Pd6TlSb (P4/mmm)

This crystal was modelled from Pd6InSb (P4/mmm; itself a constructed crystal) by replacing In by Tl.

Method
We optimised the atoms and lattice with plane-wave r2SCAN in VASP, keeping the symmetry. For comparison we relaxed it with PBEsol (VASP), the machine-learned potential PET-OMAD-S and N12 (VASP).

Computing times, on virtual CPUs of a shared Intel Xeon server
Method | k-points | One run
r2SCAN (VASP) | 7×7×10 | 5.1 min on 1 CPU
PBEsol (VASP) | 7×7×10 | 1.7 min on 1 CPU
N12 (VASP) | 7×7×10 | 1.9 min on 1 CPU
PET-OMAD-S | n/a | under 1 s on 1 CPU
One run is the wall time to compute the 8-atom cell from scratch, at fixed geometry with those k-points, plus any analysis of its bands, orbitals and charges, which differs between methods.

N12 is a nonseparable gradient functional of the Minnesota family, fitted to molecules and solids. The density of states is a broadened average over interpolated bands, and can be 20% or more from the value at the Fermi level itself.

Structure
Tetragonal, P4/mmm (No. 123), with a = 5.724 Å, c = 4.006 Å
Pd 2e (0, 1/2, 1/2), 4j (0.254, 0.254, 0)
Tl 1b (0, 0, 1/2)
Sb 1d (1/2, 1/2, 1/2)

Stability
At 0 K, PET-OMAD-S finds no imaginary vibration in a supercell of 64 atoms.

Properties
Formation energy (eV/atom): r2SCAN gives −0.336, PBEsol gives −0.347, PET-OMAD-S gives −0.349, N12 gives −0.409
Volume per atom (Å³): r2SCAN gives 16.40, PBEsol gives 15.96, PET-OMAD-S gives 15.92, N12 gives 16.15
Bulk modulus (GPa): PET-OMAD-S gives 162
Density of states at E_F (states/eV per atom): r2SCAN gives 0.35, PBEsol gives 0.35, N12 gives 0.36

It has no band gap in r2SCAN, and the states at the Fermi level are mainly Pd d.